Relaxed structures from a DFT study of an O vacancy near the interface of amorphous Al2O3 on amorphous InGa3Zn2O8

They can include metastable forms and reference structures, such as a clean host or a free molecule. Learned potentials proposed many of the starting structures, and made any amorphous part.

A periodic cell (Al104Ga60In20O315Zn40, charge +2), relaxed in HSE06:
539
Lattice="11 11 0 -11 11 0 0 0 25.3497" pbc="T T T"
O 7.839 9.333 0.24
O -3.101 9.407 0.169
O 0.248 9.894 0.286
Ga -2.654 14.896 0.255
O 0.26 20.916 0.268
In 2.498 3.89 0.372
In 2.521 14.959 0.443
Ga -3.026 3.757 0.622
Zn 7.546 11.29 0.597
O -5.391 7.395 0.679
Zn -3.481 11.316 0.663
Zn -7.396 11.68 0.667
Zn 3.531 11.705 0.714
Ga -5.48 5.522 0.841
O 5.645 7.121 0.811
Ga -1.434 20.067 0.942
Ga 3.327 7.286 1.007
Ga -1.428 9.084 0.952
Ga -5.49 16.189 0.96
O 3.682 16.587 1.029
Ga 3.396 18.471 1.006
O 3.644 5.438 1.117
O -2.036 16.452 1.126
O -2.165 5.351 1.171
In -0.122 6.144 1.203
O 1.435 7.688 1.183
O 6.132 14.123 1.2
O -5.241 14.165 1.196
In -0.018 17.189 1.238
O 1.491 18.752 1.18
Zn -0.08 2.883 1.644
O -2.005 13.824 1.615
O -2.012 2.708 1.742
O -7.712 10.086 1.706
O 3.254 10.109 1.733
O -8.053 13.309 1.652
O 3.044 13.363 1.681
Zn -0.061 13.878 1.686
O 0.372 0.99 1.761
O 0.352 11.988 1.757
Zn 1.416 9.67 1.897
Zn -9.583 9.793 1.897
O 8.998 10.523 2.129
O 6.335 11.309 2.142
O -2.024 10.526 2.152
O -4.725 11.336 2.169
O 0.681 4.494 2.346
O -1.162 7.74 2.313
O 0.822 15.477 2.296
O -1.136 18.769 2.327
Ga -4.975 13.075 2.615
O -5.038 5.578 2.697
O 3.889 7.8 2.731
Ga 6.114 13.019 2.651
Zn -2.757 6.338 2.798
O -7.071 7.836 2.78
O -5.028 16.448 2.794
Zn -2.694 17.366 2.776
O -3.732 7.989 3.141
O 7.245 7.957 3.097
Ga -0.718 11.376 3.147
Ga 10.269 11.394 3.139
Ga 5.594 7.249 3.217
Zn -2.314 14.604 3.315
Ga -5.387 7.339 3.37
Ga -7.157 9.86 3.44
Ga 3.838 9.869 3.441
In 7.302 9.964 3.436
Ga -8.193 13.021 3.438
Zn -2.19 3.535 3.458
In -3.714 10.01 3.469
Ga 2.859 13.026 3.46
O 0.349 9.812 3.589
O 0.361 20.844 3.593
O 4.697 13.532 3.824
O 0.958 6.733 3.924
O -3.738 13.394 3.945
O -6.363 13.512 3.86
Zn -6.235 15.549 3.935
Zn 4.818 15.579 3.859
O 0.963 17.722 3.852
Ga -0.276 19.072 3.943
Ga -0.313 8.048 3.952
O 7.271 13.385 4.033
Ga 1.246 4.827 4.076
O -8.155 11.341 4.079
O 2.851 11.356 4.11
Ga 1.295 15.819 4.056
O -1.008 1.828 4.327
O -2.307 5.192 4.326
Zn 2.818 7.133 4.328
O 5.424 9.783 4.35
O -1.009 12.836 4.285
O -2.308 16.194 4.304
Zn 2.801 18.134 4.328
O -5.586 9.729 4.374
O 1.743 2.956 4.557
O 1.779 13.961 4.558
O 3.135 16.206 4.625
O 3.091 5.195 4.674
O 8.624 10.635 4.94
O -8.047 8.919 5.029
O 2.971 8.93 5.006
O -2.378 10.657 4.957
O 5.115 7.217 5.079
Zn -9.401 10.342 5.109
Zn 1.594 10.32 5.102
O -5.865 7.211 5.175
Ga -2.705 12.491 5.234
Ga 8.309 12.452 5.295
Ga 5.538 13.453 5.54
O -0.981 8.003 5.635
Ga -5.532 13.422 5.568
O -5.103 15.225 5.631
O 5.92 15.275 5.579
O -0.958 19.001 5.61
O 0.524 4.696 5.826
O 0.537 15.701 5.791
Zn -0.302 2.918 5.918
Ga 4.655 8.861 5.922
Zn -0.324 13.936 5.871
Ga -6.395 8.844 5.981
O -4.366 12.132 6.138
In -3.197 4.99 6.23
O 6.659 12.153 6.202
In -3.2 15.96 6.213
Zn 4.821 5.883 6.382
Zn 4.803 16.827 6.417
O -2.241 2.848 6.527
In 2.451 3.869 6.501
O -2.254 13.838 6.503
In 2.444 14.852 6.5
Zn -0.245 6.333 6.597
Zn -0.243 17.331 6.581
In -1.899 9.546 6.709
In 9.086 9.518 6.682
O 0.59 10.28 6.699
O -6.976 13.413 6.735
O 4.078 13.457 6.699
O 0.619 21.318 6.71
O -6.46 10.428 7.004
O 4.559 10.438 6.965
O -3.914 9.145 7.249
O 7.077 9.142 7.209
Ga -4.687 10.795 7.412
O 0.947 13.482 7.436
O 1.346 18.074 7.442
O 0.97 2.495 7.465
O -1.811 5.729 7.48
O 1.32 7.057 7.52
Ga 6.315 10.793 7.455
O -1.799 16.699 7.458
O -4.678 17.009 7.616
O 3.656 5.086 7.712
O -4.696 5.979 7.665
O 4.239 8.039 7.736
Zn 1.484 11.615 7.733
O 3.606 16.079 7.727
O -6.774 8.033 7.79
Ga 0.855 8.755 7.8
Zn -9.478 11.634 7.756
Ga 0.882 19.764 7.765
O -2.172 11.239 8.09
O 8.814 11.237 8.078
Ga -6.568 12.905 8.448
Ga 4.429 12.921 8.412
O -0.881 19.802 8.398
O -0.888 8.868 8.496
In -2.972 13.2 8.492
In 8.018 13.226 8.489
Ga 3.866 9.77 8.616
Zn 2.916 6.711 8.669
Ga -7.139 9.762 8.678
O -4.891 12.151 8.717
O 6.107 12.183 8.733
Zn 2.872 17.694 8.675
In -4.825 7.799 8.794
In 6.178 7.804 8.757
O 3.133 11.729 8.83
O 2.063 9.479 8.931
O -7.86 11.719 8.897
Ga -5.56 15.824 8.902
O -8.956 9.476 8.958
O -3.885 14.985 9.026
Ga 5.461 15.817 8.978
O -3.864 3.994 9.13
Ga 0.376 2.767 9.233
Ga 0.361 13.723 9.213
Zn -2.215 16.108 9.229
Zn -2.208 5.153 9.256
O -1.354 3.223 9.525
O -1.356 14.205 9.533
O -5.521 9.682 9.644
O 5.504 9.721 9.568
O -6.511 14.292 9.642
O 4.477 14.288 9.635
O 0.249 0.894 9.704
O 0.251 11.855 9.685
O 1.627 3.977 9.841
Ga -1.417 10.93 9.793
Ga 9.579 10.98 9.766
O 1.608 14.927 9.839
Ga -1.5 18.874 9.836
O 4.874 6.297 9.923
Ga -1.497 7.912 9.939
O -3.213 18.275 9.94
O -6.108 6.285 9.985
O -3.204 7.264 9.98
O -0.864 6.258 10.344
Zn 1.943 11.033 10.326
O -0.893 17.232 10.319
Zn -9.096 11.043 10.361
Zn -4.719 11.24 10.583
Zn 6.271 11.269 10.571
O -2.79 12.009 10.568
O 8.213 12.032 10.572
O 2.185 17.878 10.647
O 2.259 6.921 10.709
Ga 3.097 3.36 10.825
Ga 3.085 14.329 10.828
O -1.215 20.472 10.883
O -1.239 9.472 11.012
In 0.802 5.454 11.175
In 0.745 16.373 11.153
O 3.012 9.817 11.337
O -8.035 9.834 11.377
O 2.446 12.725 11.496
O -8.558 12.783 11.547
In -1.88 2.647 11.642
Ga 4.333 6.428 11.702
In -1.856 13.593 11.678
Zn -3.25 17.314 11.723
Zn -3.223 6.33 11.772
Ga 4.381 17.366 11.767
Ga 2.208 19.286 11.87
O -0.022 3.591 11.972
O 3.551 4.687 12.035
Ga 2.206 8.34 11.958
O -0.021 14.512 12.041
O 3.564 15.642 12.046
O -5.686 12.035 12.085
O 5.329 12.037 12.094
O -2.825 15.466 12.125
O -2.803 4.48 12.191
O 6 6.973 12.371
O -4.98 6.918 12.451
Zn -7.35 11.2 12.547
Zn 3.673 11.183 12.526
Ga -1.174 20.08 12.693
O -0.719 1.214 12.836
Ga 1.07 1.621 12.818
O -0.712 12.042 12.82
Ga 1.063 12.511 12.771
Ga -1.174 9.102 12.87
O -2.553 18.881 12.902
O 0.603 19.311 12.916
O 3.483 7.5 13.032
O -2.541 7.848 13
O 0.617 8.335 13.007
O 3.448 18.47 13.019
O 0.732 16.592 13.24
O 0.633 5.67 13.293
Ga -4.798 12.864 13.422
Ga 6.696 8.287 13.499
O 1.972 11.039 13.503
O -9.088 11.114 13.535
Ga 6.177 12.868 13.451
Ga -4.306 8.243 13.578
O -2.958 13.105 13.604
Al 0.039 4.091 13.683
O 8.017 13.14 13.666
O -4.981 14.672 13.736
O 5.978 14.677 13.722
Zn 4.168 4.212 13.757
O -4.467 10.032 13.821
O 6.598 10.078 13.824
Al 0.166 15.029 13.8
Al -3.147 15.099 13.822
Zn 4.103 15.149 13.794
Al -3.198 4.102 13.871
O 1.397 13.77 14.011
O 1.264 2.9 14.099
O 9.718 10.095 14.228
Al 0.731 18.024 14.168
Al 0.721 7.072 14.295
O -1.285 10.017 14.464
O -1.45 4.072 14.629
Ga -1.545 11.939 14.579
Ga 9.427 12.026 14.565
O -1.444 15.009 14.561
O -3.523 5.613 14.84
O -3.448 16.627 14.786
Al -7.309 7.517 14.866
Al 3.754 7.517 14.857
O 4.269 5.748 15.037
O 5.871 7.658 15.117
O -7.695 9.335 15.139
O 3.432 9.324 15.102
Al 2.051 10.474 15.138
O -5.462 12.378 15.133
O 4.167 16.724 15.059
O -0.688 18.29 15.136
O -5.266 7.625 15.159
Al -9.034 10.519 15.155
O 5.555 12.378 15.178
O 2.114 6.789 15.283
O -0.654 7.286 15.341
Al -4.519 10.854 15.347
O 2.035 17.822 15.284
Al 6.532 10.874 15.361
O 3.351 3.462 15.489
O 3.306 14.437 15.535
Al -5.054 16.843 15.626
Al -1.043 20.009 15.574
Al -5.151 5.808 15.668
Al -2.216 6.506 15.736
Al -2.196 17.514 15.747
Al 1.52 13.503 15.789
O 0.827 15.283 15.825
O -0.459 1.926 15.931
Al 1.445 2.544 15.856
Al 2.615 5.142 15.893
O -2.923 11.393 15.91
O -0.406 12.905 15.867
Al 2.507 16.135 15.857
Al -1.009 8.999 15.967
O 0.737 9.64 16.026
O 8.146 11.375 15.972
O 2.347 11.951 16.043
O -2.704 8.22 16.12
O -8.707 11.991 16.053
Al -6.117 13.773 16.136
O -2.584 19.293 16.141
O 0.551 20.718 16.128
O 0.918 4.297 16.172
Al 4.811 13.713 16.205
Al -1.077 14.584 16.343
Al -1.154 3.596 16.416
O -5.254 9.804 16.541
O 5.822 15.149 16.527
O -5.092 15.195 16.502
O 5.818 9.83 16.565
Al 6.715 8.268 16.749
Al 4.145 9.377 16.736
Al -4.359 8.234 16.774
Al -6.919 9.389 16.764
O -2.863 2.907 16.943
O -2.794 13.897 16.942
O -1.859 16.207 16.916
O -1.977 5.213 16.962
O -7.095 7.693 17.034
O 4.122 7.661 16.987
O -4.121 17.43 17.144
O -4.301 6.389 17.22
Al -3.546 15.449 17.342
Al -3.646 4.452 17.385
Al -2.95 12.233 17.473
Al 8.04 12.261 17.532
O 2.734 5.336 17.632
O -6.548 13.026 17.641
O 2.583 16.324 17.601
O 2.989 10.204 17.653
O -8.063 10.295 17.656
O 4.377 12.957 17.701
O 1.645 13.574 17.749
O 1.619 2.513 17.841
Al 1.236 9.629 17.751
Al -9.722 9.752 17.784
Al 2.755 12.024 17.91
Al -8.134 12.155 17.882
O -0.721 9.131 18.081
O -0.586 3.519 18.214
Al 1.242 4.4 18.185
Al 2.971 7.009 18.152
O -0.551 14.496 18.192
Al 2.756 18.001 18.153
O 1.508 7.985 18.251
O -4.366 11.624 18.331
O 1.21 19.075 18.266
O 6.617 11.653 18.39
O -1.524 11.851 18.442
Al 1.332 15.278 18.414
O 0.195 5.803 18.522
O -4.116 8.534 18.509
O 7.003 8.562 18.487
O 0.99 11.221 18.542
Al 0.026 12.813 18.5
Al 0.001 1.846 18.581
O -10.286 11.127 18.659
O 0.306 16.684 18.748
O 9.297 12.133 18.783
Al -1.434 5.12 18.921
Al -3.606 17.853 18.93
Al -3.699 6.839 18.978
Al -0.159 7.48 18.956
Al -1.402 16.028 18.955
O -1.831 17.941 19.008
O -3.422 4.782 19.119
O -1.944 6.897 19.118
O -3.301 15.818 19.061
Al -5.72 12.574 19.196
Al -0.121 18.296 19.191
Al -1.413 10.3 19.315
Al 5.165 12.589 19.262
Al 6.455 10.064 19.357
Al -4.557 10.034 19.479
O -6.292 9.388 19.579
O -7.506 11.988 19.614
O 4.844 9.306 19.673
O 3.364 11.949 19.69
O 3.58 6.826 19.775
O 3.417 17.84 19.762
O 1.942 4.309 20.002
O 6.058 6.396 20.001
O -5.024 6.419 20.109
O -4.883 13.906 20.132
O 2.063 15.204 20.104
O -2.904 10.188 20.188
O 0.586 12.931 20.209
O 6.03 13.846 20.248
O 0.518 1.909 20.308
O 7.85 10.227 20.442
Al 1.148 11.185 20.431
Al 9.014 11.515 20.41
Al -10.074 11.118 20.532
Al 6.215 15.649 20.544
Al -4.761 15.687 20.516
O -1.055 4.788 20.65
Al 5.014 7.786 20.644
Al -6.051 7.875 20.564
O 2.217 9.747 20.598
O -8.895 9.754 20.586
Al -7.192 10.522 20.629
O 5.577 11.421 20.604
O -5.232 11.466 20.604
O 0.308 7.512 20.673
O -0.413 10.353 20.731
Al 3.893 10.473 20.685
O -1.129 15.771 20.711
Al 3.047 5.503 20.769
Al 3.042 16.509 20.854
O 0.239 18.497 20.854
O 10.311 10.53 20.983
Al 1.443 3.083 21.184
O 4.459 4.592 21.349
Al 1.437 14 21.263
O -4.633 8.729 21.362
Al 0.269 5.859 21.504
Al 1.853 8.191 21.532
Al -4.301 12.765 21.509
O 4.472 15.631 21.452
Al 6.52 12.515 21.644
Al 1.813 19.168 21.607
O 6.369 8.323 21.695
O 8.365 12.666 21.686
Al 0.154 16.776 21.67
Al -3.29 9.689 21.843
O 1.973 6.315 21.91
O -7.323 8.221 21.867
O 3.709 8.212 21.905
O -2.64 13.41 21.932
O -3.709 4.927 22.039
Al 7.546 9.496 22.041
O -3.746 15.909 22.033
O 1.908 17.244 21.979
Al -1.967 4.671 22.118
Al -2.076 15.236 22.13
O 1.098 11.475 22.234
O -8.222 13.447 22.207
O -9.917 11.38 22.32
O 2.805 13.464 22.305
O 0.68 4.119 22.361
O -7.033 10.955 22.441
O 0.528 14.976 22.399
O 3.937 10.904 22.542
Al -0.27 10.249 22.553
Al -6.782 14.392 22.636
O -1.817 9.143 22.683
Al 4.242 14.407 22.712
Al -0.351 21.194 22.726
O -1.086 6.111 22.756
O -3.836 11.2 22.754
O -5.296 13.457 22.83
O -1.888 20.048 22.823
O 6.838 10.969 22.856
O 5.759 13.507 22.9
O -1.151 16.948 22.89
O 0.883 8.868 23.033
Al -8.445 11.845 23.037
Al 2.545 11.837 23.064
O 0.872 19.844 23.074
Al -4.373 5.823 23.44
Al -5.538 10.901 23.439
O -1.619 3.525 23.474
O 5.009 6.287 23.518
O -5.927 6.474 23.459
Al -1.666 7.581 23.514
Al 4.244 7.817 23.505
Al -6.725 7.991 23.483
Al -2.308 12.655 23.521
Al 8.841 12.779 23.46
Al -4.387 16.758 23.457
Al -1.714 18.444 23.603
Al 5.301 10.686 23.66
O -3.343 7.182 23.946
O 10.037 11.541 23.935
O -0.933 11.559 23.873
O -1.673 14.585 23.924
Al 0.086 3.929 23.973
O -5.493 9.216 24.001
Al 0.093 14.949 24.076
O -3.379 18.072 24.089
O 5.368 9.036 24.25
O -6.919 14.47 24.396
O 4.133 14.471 24.483
O 2.897 7.957 24.64
O -8.044 8.133 24.637
O 2.13 11.542 24.708
O -8.845 11.611 24.703
Al 1.09 8.396 24.779
O 7.653 12.99 24.796
Al 5.754 13.546 24.77
Al -5.244 13.604 24.754
O -4.305 15.543 24.823
Al 1.11 19.424 24.808
O -4.357 4.708 24.852
O -5.828 11.872 24.879
O -3.426 12.936 24.876
O 0.478 2.593 25.046
O 0.878 5.116 24.992
O -0.692 7.703 24.978
Al -4.33 8.297 24.968
O 5.157 11.849 24.974
O 0.954 16.168 24.988
O -0.67 18.708 25.012
Al 6.627 8.14 25.132
O 0.591 13.608 25.099
Al 0.449 0.761 25.243
Al 0.433 11.758 25.245
